Relaxed structures from a DFT study of interstitial F at the (011) twin boundary in C54 TiSi2

They can include metastable forms and reference structures, such as a clean host or a free molecule. Learned potentials proposed many of the starting structures, and made any amorphous part.

A periodic cell (1 F, 128 Si and 64 Ti atoms), relaxed in r2SCAN with the first 40 atoms held:
193
Lattice="9.5577 5.9227 0 -9.5577 5.9227 0 0 0 23.9105" pbc="T T T"
Ti -0.637 1.711 0
Ti -4.143 4.672 0
Ti 0.637 4.673 0
Ti 5.416 4.672 0
Ti -5.416 7.634 0
Ti -0.637 7.634 0
Ti 4.142 7.634 0
Ti 0.637 10.595 0
Si -3 2.649 1.154
Si 1.779 2.649 1.154
Si -6.558 5.611 1.154
Si -1.779 5.611 1.154
Si 3 5.611 1.154
Si 7.779 5.611 1.154
Si -3 8.572 1.154
Si 1.779 8.572 1.154
Si 0.604 0.649 1.992
Si -5.383 3.61 1.992
Si -0.604 3.61 1.992
Si 4.175 3.611 1.992
Si -4.175 6.572 1.992
Si 0.604 6.572 1.992
Si 5.383 6.572 1.992
Si -0.604 9.533 1.992
Si 0.604 0.649 21.918
Si -5.383 3.61 21.918
Si -0.604 3.61 21.918
Si 4.175 3.611 21.918
Si -4.175 6.572 21.918
Si 0.604 6.572 21.918
Si 5.383 6.572 21.918
Si -0.604 9.533 21.918
Si -3 2.649 22.756
Si 1.779 2.649 22.756
Si -6.558 5.611 22.756
Si -1.779 5.611 22.756
Si 3 5.611 22.756
Si 7.779 5.611 22.756
Si -3 8.572 22.756
Si 1.779 8.572 22.756
Ti -1.778 1.574 3.023
Ti -3.001 4.536 3.023
Ti 1.779 4.534 3.023
Ti 6.555 4.533 3.023
Ti -6.558 7.497 3.024
Ti -1.78 7.497 3.025
Ti 3.001 7.496 3.024
Ti 1.776 10.458 3.021
Si 0.591 2.507 3.974
Si -5.372 5.47 3.971
Si -0.587 5.468 3.972
Si 4.187 5.463 3.973
Si -4.195 8.429 3.98
Si 0.59 8.429 3.972
Si 5.37 8.432 3.97
Si -0.593 11.388 3.968
Si -1.784 3.521 5.009
Si 2.987 3.516 5.021
Si -7.775 6.48 5.014
Si -2.996 6.479 5.013
Si 1.785 6.478 5.014
Si 6.561 6.477 5.009
Si -1.794 9.44 5.014
Si 2.989 9.443 5.008
Ti -0.601 1.476 5.96
Ti -4.184 4.44 5.964
Ti 0.597 4.442 5.979
Ti 5.369 4.435 5.979
Ti -5.382 7.394 5.978
Ti -0.602 7.403 5.96
Ti 4.181 7.405 5.954
Ti 0.59 10.36 5.964
Si -2.98 2.416 6.913
Si 1.783 2.394 6.921
Si -6.566 5.335 6.902
Si -1.798 5.363 6.92
Si 3.001 5.371 6.922
Si 7.764 5.361 6.909
Si -2.997 8.313 6.924
Si 1.784 8.318 6.909
Si 5.406 6.405 7.913
Si -0.606 9.332 7.949
Si 0.579 0.437 7.953
Si -5.367 3.403 7.955
Si -0.612 3.419 7.954
Si 4.179 3.393 7.995
Si -4.194 6.371 7.979
Si 0.576 6.392 7.955
Ti -1.784 1.386 8.919
Ti -3.011 4.333 8.916
Ti 1.758 4.399 8.898
Ti 6.567 4.354 8.914
Ti -6.593 7.255 8.893
Ti -1.773 7.297 8.921
Ti 2.992 7.315 8.912
Ti 1.774 10.242 8.891
Si 4.276 5.303 9.813
Si 0.546 2.314 9.916
Si -0.603 5.251 9.941
Si 0.559 8.255 9.941
Si -0.626 11.171 9.944
Si -5.388 5.256 9.969
Si -3.985 8.187 9.978
Si 5.369 8.227 9.965
F 3.11 2.297 10.705
Si -1.795 3.27 10.811
Si -7.914 6.102 10.761
Si -2.927 6.16 10.808
Si 6.57 6.245 10.812
Si 1.723 6.311 10.815
Si -1.766 9.201 10.817
Si 2.985 9.187 10.802
Si 2.921 4.019 11.132
Ti -0.633 1.243 11.96
Ti -4.156 4.209 11.966
Ti 0.598 4.215 11.981
Ti 5.404 4.236 11.981
Ti -5.359 7.093 12.023
Ti 4.122 7.132 11.951
Ti -0.623 7.154 11.969
Ti 0.607 10.082 11.978
Si -1.787 3.261 13.119
Si -7.784 6.22 13.075
Si -2.965 6.201 13.121
Si 1.761 6.229 13.141
Si 6.564 6.225 13.12
Si -1.774 9.185 13.131
Si 2.99 9.176 13.109
Si 3.111 3.297 13.284
Si 0.611 2.305 13.956
Si -5.383 5.233 13.974
Si -0.609 5.258 13.989
Si 4.193 5.316 14.012
Si -4.138 8.196 13.98
Si 0.59 8.224 13.982
Si 5.369 8.221 13.954
Si -0.607 11.189 13.958
Ti -1.784 1.38 14.991
Ti -3.005 4.33 15
Ti 1.765 4.348 15.037
Ti 6.556 4.338 15.003
Ti -6.56 7.277 14.989
Ti -1.78 7.301 15.004
Ti 2.991 7.314 15.006
Ti 1.779 10.264 14.987
Si 0.585 0.444 15.942
Si -5.37 3.404 15.954
Si -0.596 3.399 15.953
Si 4.189 3.385 15.965
Si -4.183 6.361 15.956
Si 0.585 6.379 15.956
Si 5.376 6.373 15.964
Si -0.594 9.331 15.952
Si -2.99 2.4 16.992
Si 1.786 2.386 16.993
Si -6.571 5.35 16.991
Si -1.79 5.353 16.995
Si 2.997 5.36 16.997
Si 7.769 5.357 16.991
Si -2.989 8.317 17
Si 1.784 8.324 16.997
Ti -0.596 1.471 17.944
Ti -4.184 4.438 17.945
Ti 0.597 4.439 17.938
Ti 5.377 4.439 17.946
Ti -5.375 7.392 17.945
Ti 4.182 7.396 17.949
Ti 0.595 10.363 17.942
Ti -0.6 7.397 17.95
Si -1.786 3.513 18.898
Si 2.993 3.513 18.897
Si -7.77 6.478 18.895
Si -2.992 6.475 18.899
Si 1.786 6.48 18.896
Si 6.567 6.479 18.896
Si -1.786 9.44 18.9
Si 2.991 9.439 18.9
Si 0.591 2.505 19.936
Si -5.37 5.466 19.938
Si -0.588 5.464 19.938
Si 4.188 5.466 19.939
Si -4.189 8.427 19.937
Si 0.591 8.429 19.938
Si 5.37 8.428 19.939
Si -0.589 11.389 19.939
Ti -1.777 1.574 20.887
Ti -3.001 4.532 20.888
Ti 1.778 4.532 20.888
Ti 6.557 4.533 20.888
Ti -6.556 7.496 20.886
Ti -1.777 7.496 20.887
Ti 3.001 7.497 20.886
Ti 1.778 10.455 20.89

A periodic cell (1 F, 128 Si and 64 Ti atoms), relaxed in r2SCAN with the first 40 atoms held:
193
Lattice="9.5577 5.9227 0 -9.5577 5.9227 0 0 0 23.9105" pbc="T T T"
Ti -0.637 1.711 0
Ti -4.143 4.672 0
Ti 0.637 4.673 0
Ti 5.416 4.672 0
Ti -5.416 7.634 0
Ti -0.637 7.634 0
Ti 4.142 7.634 0
Ti 0.637 10.595 0
Si -3 2.649 1.154
Si 1.779 2.649 1.154
Si -6.558 5.611 1.154
Si -1.779 5.611 1.154
Si 3 5.611 1.154
Si 7.779 5.611 1.154
Si -3 8.572 1.154
Si 1.779 8.572 1.154
Si 0.604 0.649 1.992
Si -5.383 3.61 1.992
Si -0.604 3.61 1.992
Si 4.175 3.611 1.992
Si -4.175 6.572 1.992
Si 0.604 6.572 1.992
Si 5.383 6.572 1.992
Si -0.604 9.533 1.992
Si 0.604 0.649 21.918
Si -5.383 3.61 21.918
Si -0.604 3.61 21.918
Si 4.175 3.611 21.918
Si -4.175 6.572 21.918
Si 0.604 6.572 21.918
Si 5.383 6.572 21.918
Si -0.604 9.533 21.918
Si -3 2.649 22.756
Si 1.779 2.649 22.756
Si -6.558 5.611 22.756
Si -1.779 5.611 22.756
Si 3 5.611 22.756
Si 7.779 5.611 22.756
Si -3 8.572 22.756
Si 1.779 8.572 22.756
Ti -1.779 1.575 3.025
Ti -3.002 4.535 3.023
Ti 1.776 4.535 3.022
Ti 6.556 4.536 3.024
Ti -6.559 7.499 3.024
Ti -1.779 7.497 3.024
Ti 2.999 7.498 3.024
Ti 1.776 10.457 3.023
Si 0.587 2.51 3.975
Si -5.371 5.469 3.971
Si -0.593 5.466 3.972
Si 4.186 5.469 3.972
Si -4.19 8.43 3.973
Si 0.587 8.43 3.975
Si 5.367 8.43 3.973
Si -0.593 11.39 3.972
Si -1.793 3.523 5.019
Si 2.987 3.521 5.014
Si -7.776 6.483 5.011
Si -2.994 6.479 5.014
Si 1.782 6.478 5.014
Si 6.563 6.484 5.015
Si -1.789 9.443 5.015
Si 2.989 9.442 5.013
Ti -0.605 1.481 5.967
Ti -4.187 4.44 5.965
Ti 0.587 4.442 5.973
Ti 5.371 4.444 5.968
Ti -5.38 7.403 5.964
Ti -0.602 7.399 5.97
Ti 4.178 7.402 5.965
Ti 0.594 10.368 5.969
Si -2.996 2.402 6.927
Si 1.776 2.402 6.914
Si -6.573 5.371 6.916
Si -1.798 5.356 6.929
Si 2.983 5.362 6.918
Si 7.765 5.367 6.92
Si -2.998 8.323 6.915
Si 1.784 8.322 6.915
Si 0.576 0.46 7.964
Si -5.381 3.416 7.951
Si -0.601 3.412 7.976
Si 4.178 3.414 7.953
Si -4.189 6.374 7.955
Si 0.587 6.372 7.963
Si 5.366 6.368 7.959
Si -0.6 9.339 7.955
Ti -1.795 1.389 8.934
Ti -3.002 4.344 8.946
Ti 1.77 4.342 8.914
Ti 6.551 4.333 8.898
Ti -6.574 7.319 8.904
Ti -1.781 7.31 8.907
Ti 2.996 7.308 8.911
Ti 1.763 10.273 8.895
Si -5.412 5.299 9.9
Si -0.601 5.274 9.942
Si 4.158 5.254 9.937
Si -4.188 8.227 9.921
Si 0.599 8.237 9.928
Si 5.359 8.222 9.897
Si -0.613 11.191 9.942
Si 0.591 2.305 9.956
Si 2.988 3.268 10.788
Si -7.795 6.23 10.771
Si 6.524 6.194 10.784
Si -2.994 6.268 10.79
Si 1.77 6.251 10.779
Si -1.786 9.188 10.778
Si 2.997 9.22 10.761
Si -1.791 3.286 10.867
Ti 0.653 4.229 11.946
Ti 5.403 4.154 11.915
Ti -4.21 4.295 11.861
Ti 4.133 7.147 11.89
Ti -5.418 7.176 11.929
Ti -0.622 7.184 11.931
Ti 0.634 10.114 11.932
Ti -0.669 1.244 11.961
Si -3.287 2.243 12.892
Si 3.034 3.298 13.101
Si 6.731 5.916 13.083
Si -7.745 6.2 13.072
Si -2.977 6.2 13.1
Si 1.831 6.253 13.093
Si -1.777 9.176 13.092
Si 2.979 9.211 13.053
Si -1.348 3.394 13.277
Si -5.411 5.332 13.867
Si 4.231 5.311 13.928
Si -0.493 5.446 13.938
Si -4.169 8.197 13.946
Si 0.609 8.231 13.94
Si 0.703 2.245 13.963
Si -0.545 11.153 13.964
Ti -1.752 1.354 14.941
Ti -3.046 4.232 14.943
F 4.818 8.714 14.914
Ti 6.577 4.287 15.017
Ti 1.793 4.355 14.977
Ti -6.561 7.313 14.974
Ti -1.79 7.314 14.983
Ti 3.029 7.336 14.973
Ti 1.78 10.27 14.997
Si 0.578 0.46 15.932
Si -0.589 3.39 15.937
Si 4.193 3.416 15.925
Si -4.207 6.305 15.929
Si 5.395 6.268 16.014
Si 0.597 6.357 15.972
Si -0.582 9.315 15.951
Si 3.915 9.366 16.281
Si -1.812 5.334 16.946
Si -2.967 2.372 16.993
Si 1.796 2.401 16.988
Si 2.993 5.345 16.988
Si 7.784 5.341 16.997
Si -6.635 5.488 16.993
Si -2.995 8.289 16.992
Si 1.743 8.272 17.006
Ti -0.594 1.474 17.939
Ti 0.591 4.439 17.922
Ti 5.38 4.421 17.944
Ti -5.363 7.407 17.939
Ti -0.604 7.377 17.94
Ti 0.603 10.362 17.937
Ti -4.174 4.444 17.971
Ti 4.184 7.373 17.964
Si -1.782 3.517 18.891
Si 2.992 3.515 18.895
Si -7.786 6.484 18.926
Si -2.984 6.482 18.891
Si 1.784 6.47 18.898
Si 6.573 6.478 18.882
Si -1.783 9.431 18.89
Si 2.995 9.439 18.912
Si 0.585 2.517 19.933
Si -5.368 5.476 19.941
Si -0.589 5.456 19.935
Si 4.191 5.457 19.942
Si -4.185 8.424 19.943
Si 0.582 8.419 19.941
Si 5.378 8.42 19.947
Si -0.591 11.381 19.936
Ti -1.775 1.57 20.884
Ti -2.999 4.533 20.884
Ti 1.779 4.531 20.888
Ti 6.56 4.529 20.89
Ti -6.555 7.499 20.891
Ti -1.776 7.494 20.887
Ti 3.002 7.495 20.88
Ti 1.776 10.456 20.884

A slab (1 F, 128 Si and 64 Ti atoms), relaxed in r2SCAN with the first 40 atoms held:
193
Lattice="9.5577 5.9227 0 -9.5577 5.9227 0 0 0 36.36" pbc="T T F"
Si 0.636 0.672 14.702
Si -5.349 3.63 14.705
Si -0.57 3.63 14.705
Si 4.209 3.63 14.705
Si -4.143 6.595 14.702
Si 0.636 6.595 14.702
Si 5.415 6.595 14.702
Si -0.57 9.553 14.705
Si -2.964 2.669 15.547
Si 1.815 2.669 15.547
Si -6.527 5.633 15.548
Si -1.748 5.633 15.548
Si 3.031 5.633 15.548
Si 7.81 5.633 15.548
Si -2.964 8.592 15.547
Si 1.815 8.592 15.547
Ti -0.604 1.732 16.701
Ti -4.108 4.691 16.7
Ti 0.671 4.692 16.7
Ti 5.45 4.691 16.7
Ti -5.383 7.656 16.701
Ti -0.604 7.655 16.701
Ti 4.175 7.655 16.701
Ti 0.671 10.614 16.7
Si -2.963 2.673 17.856
Si 1.816 2.673 17.856
Si -6.526 5.635 17.856
Si -1.747 5.635 17.856
Si 3.032 5.635 17.856
Si 7.811 5.635 17.856
Si -2.963 8.596 17.856
Si 1.816 8.596 17.856
Si 0.637 0.671 18.694
Si -5.348 3.632 18.695
Si -0.569 3.632 18.695
Si 4.21 3.632 18.695
Si -4.142 6.594 18.694
Si 0.637 6.594 18.694
Si 5.416 6.594 18.694
Si -0.569 9.555 18.695
Si -0.213 3.078 6.498
Si 4.565 3.078 6.498
Si -0.213 9.001 6.498
Si 4.565 9.001 6.498
Si -5.43 5.341 6.906
Si -0.651 5.34 6.905
Si 4.128 5.34 6.906
Si -0.651 11.263 6.905
Ti -2.95 4.286 7.746
Ti 1.829 4.286 7.746
Ti 6.607 4.286 7.747
Ti 1.829 10.208 7.746
Ti -1.767 1.413 7.801
Ti -6.546 7.336 7.801
Ti -1.767 7.336 7.801
Ti 3.012 7.336 7.801
Si -8.889 6.335 8.734
Si -4.111 6.335 8.734
Si 0.668 6.335 8.734
Si 5.447 6.335 8.734
Si -5.333 3.397 8.818
Si -0.554 3.397 8.818
Si 4.225 3.397 8.818
Si -0.554 9.319 8.818
Si -2.967 2.441 9.727
Si 1.812 2.441 9.727
Si -6.502 5.354 9.725
Si -1.723 5.354 9.725
Si 3.056 5.354 9.725
Si 7.835 5.354 9.725
Si -2.967 8.363 9.727
Si 1.812 8.363 9.727
Ti -0.564 1.477 10.703
Ti -4.131 4.471 10.728
Ti 0.648 4.471 10.728
Ti 5.427 4.471 10.728
Ti -5.343 7.4 10.703
Ti -0.564 7.4 10.703
Ti 4.215 7.4 10.703
Ti 0.648 10.394 10.728
Si -1.752 3.527 11.686
Si 3.026 3.527 11.686
Si -7.726 6.507 11.668
Si -2.947 6.507 11.668
Si 1.831 6.507 11.668
Si 6.61 6.507 11.668
Si -1.752 9.45 11.686
Si 3.026 9.45 11.686
Si 0.622 2.517 12.719
Si -5.333 5.48 12.723
Si -0.554 5.48 12.723
Si 4.224 5.481 12.723
Si -4.157 8.44 12.719
Si 0.622 8.44 12.719
Si 5.4 8.441 12.719
Si -0.554 11.403 12.723
Ti -1.749 1.593 13.671
Ti -2.965 4.554 13.672
Ti 1.814 4.554 13.672
Ti 6.593 4.553 13.672
Ti -6.528 7.515 13.671
Ti -1.749 7.516 13.671
Ti 3.03 7.516 13.67
Ti 1.814 10.476 13.672
Ti -1.745 1.596 19.73
Ti -2.966 4.555 19.726
Ti 1.812 4.555 19.728
Ti 6.592 4.556 19.727
Ti -6.524 7.518 19.73
Ti -1.744 7.517 19.729
Ti 3.034 7.518 19.727
Ti 1.813 10.48 19.728
Si 0.623 2.526 20.684
Si -5.332 5.489 20.681
Si -0.556 5.488 20.682
Si 4.224 5.486 20.68
Si -4.156 8.45 20.681
Si 0.624 8.452 20.684
Si 5.402 8.451 20.682
Si -0.556 11.412 20.684
Si -1.758 3.538 21.724
Si 3.022 3.539 21.727
Si -7.731 6.501 21.725
Si -2.959 6.497 21.723
Si 1.821 6.498 21.718
Si 6.6 6.498 21.722
Si -1.756 9.462 21.722
Si 3.027 9.464 21.723
Ti -0.561 1.5 22.687
Ti -4.151 4.456 22.681
Ti 0.629 4.46 22.68
Ti 5.406 4.461 22.681
Ti -5.339 7.418 22.68
Ti -0.566 7.418 22.677
Ti 4.212 7.419 22.678
Ti 0.633 10.387 22.681
Si -2.961 2.422 23.632
Si 1.825 2.426 23.645
Si -6.53 5.378 23.638
Si -1.762 5.378 23.64
Si 3.015 5.383 23.64
Si 7.804 5.387 23.637
Si -2.959 8.34 23.628
Si 1.825 8.342 23.628
Si 0.641 0.46 24.671
Si -5.332 3.429 24.687
Si -0.558 3.443 24.688
Si 4.21 3.439 24.674
Si -4.147 6.369 24.679
Si 0.628 6.386 24.672
Si 5.401 6.388 24.67
Si -0.553 9.334 24.659
Ti -1.752 1.414 25.623
Ti 6.593 4.366 25.623
Ti -6.518 7.332 25.648
Ti -1.76 7.322 25.622
Ti 3.027 7.318 25.631
Ti 1.834 10.263 25.637
Ti -2.952 4.332 25.655
Ti 1.822 4.353 25.663
Si -0.578 5.32 26.618
Si 4.221 5.281 26.63
Si -4.141 8.245 26.593
Si 0.659 8.23 26.611
Si 5.415 8.215 26.641
Si -0.566 11.247 26.63
Si 0.645 2.314 26.669
Si -5.349 5.281 26.66
Si -7.722 6.255 27.537
Si -1.686 9.239 27.453
Si 3.041 3.32 27.637
Si -2.983 6.285 27.604
Si 1.841 6.26 27.563
Si 6.622 6.314 27.592
Si 3.06 9.157 27.602
Si -1.723 3.307 27.697
Ti -4.119 4.181 28.579
Ti 0.563 4.316 28.619
Ti 5.49 4.266 28.634
Ti -5.37 7.244 28.587
Ti 0.642 10.161 28.557
Ti -0.554 1.181 28.667
Ti 4.234 7.059 28.664
Ti -0.53 7.273 28.668
Si 1.69 2.279 29.436
Si -2.818 2.139 29.471
Si -1.94 5.239 29.502
Si 1.959 8.383 29.631
Si -3.002 7.656 29.676
Si -1.661 9.602 29.754
F 4.676 5.479 29.92
Si -7.371 5.962 29.854
Si 1.721 6.138 29.907

A slab (128 Si and 64 Ti atoms), relaxed in r2SCAN with the first 40 atoms held:
192
Lattice="9.5577 5.9227 0 -9.5577 5.9227 0 0 0 36.36" pbc="T T F"
Si 0.636 0.672 14.702
Si -5.349 3.63 14.705
Si -0.57 3.63 14.705
Si 4.209 3.63 14.705
Si -4.143 6.595 14.702
Si 0.636 6.595 14.702
Si 5.415 6.595 14.702
Si -0.57 9.553 14.705
Si -2.964 2.669 15.547
Si 1.815 2.669 15.547
Si -6.527 5.633 15.548
Si -1.748 5.633 15.548
Si 3.031 5.633 15.548
Si 7.81 5.633 15.548
Si -2.964 8.592 15.547
Si 1.815 8.592 15.547
Ti -0.604 1.732 16.701
Ti -4.108 4.691 16.7
Ti 0.671 4.692 16.7
Ti 5.45 4.691 16.7
Ti -5.383 7.656 16.701
Ti -0.604 7.655 16.701
Ti 4.175 7.655 16.701
Ti 0.671 10.614 16.7
Si -2.963 2.673 17.856
Si 1.816 2.673 17.856
Si -6.526 5.635 17.856
Si -1.747 5.635 17.856
Si 3.032 5.635 17.856
Si 7.811 5.635 17.856
Si -2.963 8.596 17.856
Si 1.816 8.596 17.856
Si 0.637 0.671 18.694
Si -5.348 3.632 18.695
Si -0.569 3.632 18.695
Si 4.21 3.632 18.695
Si -4.142 6.594 18.694
Si 0.637 6.594 18.694
Si 5.416 6.594 18.694
Si -0.569 9.555 18.695
Si -0.213 3.077 6.498
Si 4.566 3.078 6.498
Si -0.214 9.001 6.498
Si 4.564 9.002 6.498
Si -5.43 5.341 6.905
Si -0.651 5.34 6.906
Si 4.128 5.34 6.906
Si -0.65 11.263 6.905
Ti -2.95 4.286 7.746
Ti 1.829 4.286 7.746
Ti 6.608 4.286 7.746
Ti 1.829 10.208 7.746
Ti -1.767 1.413 7.801
Ti -6.547 7.336 7.801
Ti -1.767 7.336 7.801
Ti 3.012 7.336 7.801
Si -8.889 6.335 8.734
Si -4.111 6.335 8.734
Si 0.668 6.335 8.734
Si 5.447 6.335 8.734
Si -5.333 3.397 8.818
Si -0.554 3.397 8.818
Si 4.225 3.397 8.818
Si -0.554 9.319 8.818
Si -2.966 2.441 9.727
Si 1.812 2.441 9.727
Si -6.502 5.354 9.725
Si -1.723 5.354 9.725
Si 3.056 5.354 9.726
Si 7.835 5.354 9.726
Si -2.967 8.363 9.727
Si 1.812 8.363 9.727
Ti -0.564 1.477 10.703
Ti -4.131 4.471 10.728
Ti 0.648 4.471 10.728
Ti 5.427 4.471 10.728
Ti -5.343 7.4 10.703
Ti -0.564 7.4 10.703
Ti 4.215 7.4 10.703
Ti 0.648 10.394 10.728
Si -1.752 3.527 11.686
Si 3.026 3.527 11.686
Si -7.726 6.507 11.668
Si -2.947 6.507 11.668
Si 1.831 6.507 11.668
Si 6.61 6.507 11.668
Si -1.752 9.45 11.686
Si 3.026 9.45 11.686
Si 0.622 2.518 12.719
Si -5.333 5.481 12.723
Si -0.554 5.48 12.723
Si 4.224 5.48 12.723
Si -4.157 8.44 12.718
Si 0.622 8.44 12.719
Si 5.4 8.44 12.719
Si -0.554 11.403 12.723
Ti -1.749 1.593 13.671
Ti -2.965 4.554 13.672
Ti 1.814 4.553 13.672
Ti 6.593 4.553 13.672
Ti -6.528 7.516 13.67
Ti -1.749 7.515 13.671
Ti 3.03 7.516 13.67
Ti 1.814 10.476 13.672
Ti -1.744 1.595 19.73
Ti -2.965 4.556 19.728
Ti 1.812 4.554 19.729
Ti 6.593 4.555 19.728
Ti -6.525 7.518 19.728
Ti -1.745 7.518 19.73
Ti 3.034 7.517 19.726
Ti 1.814 10.48 19.727
Si 0.624 2.524 20.685
Si -5.333 5.491 20.683
Si -0.554 5.488 20.683
Si 4.223 5.487 20.679
Si -4.156 8.449 20.681
Si 5.403 8.45 20.68
Si 0.626 8.451 20.684
Si -0.554 11.411 20.684
Si -1.755 3.535 21.725
Si 3.023 3.539 21.726
Si -7.731 6.503 21.725
Si -2.956 6.501 21.729
Si 1.821 6.497 21.721
Si 6.603 6.5 21.724
Si -1.756 9.464 21.725
Si 3.027 9.463 21.719
Ti -0.56 1.497 22.689
Ti -4.144 4.456 22.676
Ti 0.631 4.453 22.679
Ti 5.406 4.461 22.676
Ti -5.338 7.418 22.683
Ti -0.565 7.417 22.674
Ti 4.213 7.419 22.675
Ti 0.63 10.389 22.686
Si -2.952 2.418 23.642
Si 1.827 2.421 23.642
Si -6.525 5.38 23.634
Si -1.753 5.371 23.639
Si 3.02 5.38 23.641
Si 7.796 5.389 23.644
Si -2.962 8.341 23.632
Si 1.821 8.343 23.627
Si 0.627 0.467 24.685
Si -5.321 3.432 24.673
Si -0.552 3.426 24.695
Si 4.212 3.427 24.668
Si -4.146 6.364 24.673
Si 0.622 6.371 24.663
Si 5.4 6.383 24.663
Si -0.569 9.333 24.651
Ti 6.586 4.378 25.649
Ti -6.526 7.325 25.641
Ti -1.767 7.318 25.63
Ti 3.037 7.333 25.612
Ti 1.825 10.276 25.623
Ti -1.749 1.4 25.657
Ti -2.935 4.335 25.655
Ti 1.82 4.36 25.664
Si -5.347 5.287 26.639
Si -0.583 5.295 26.619
Si 4.215 5.308 26.634
Si 0.632 8.241 26.578
Si 5.431 8.238 26.605
Si -4.154 8.256 26.615
Si 0.645 2.323 26.694
Si -0.547 11.222 26.672
Si -7.73 6.218 27.531
Si 1.813 6.309 27.482
Si -1.706 9.234 27.461
Si -3.009 6.266 27.589
Si 6.546 6.314 27.642
Si 3.074 9.242 27.564
Si -1.72 3.309 27.744
Si 3.021 3.336 27.663
Ti -4.129 4.162 28.555
Ti 5.445 4.212 28.627
Ti -5.399 7.235 28.59
Ti -0.609 7.229 28.601
Ti 4.182 7.241 28.579
Ti 0.714 10.04 28.579
Ti -0.552 1.176 28.687
Ti 0.632 4.397 28.662
Si -2.868 2.047 29.486
Si 1.719 2.313 29.473
Si -2.007 5.277 29.532
Si 3.114 4.917 29.606
Si -3.046 7.679 29.657
Si -7.444 5.969 29.843
Si 1.726 6.796 29.766
Si -1.63 9.571 29.765
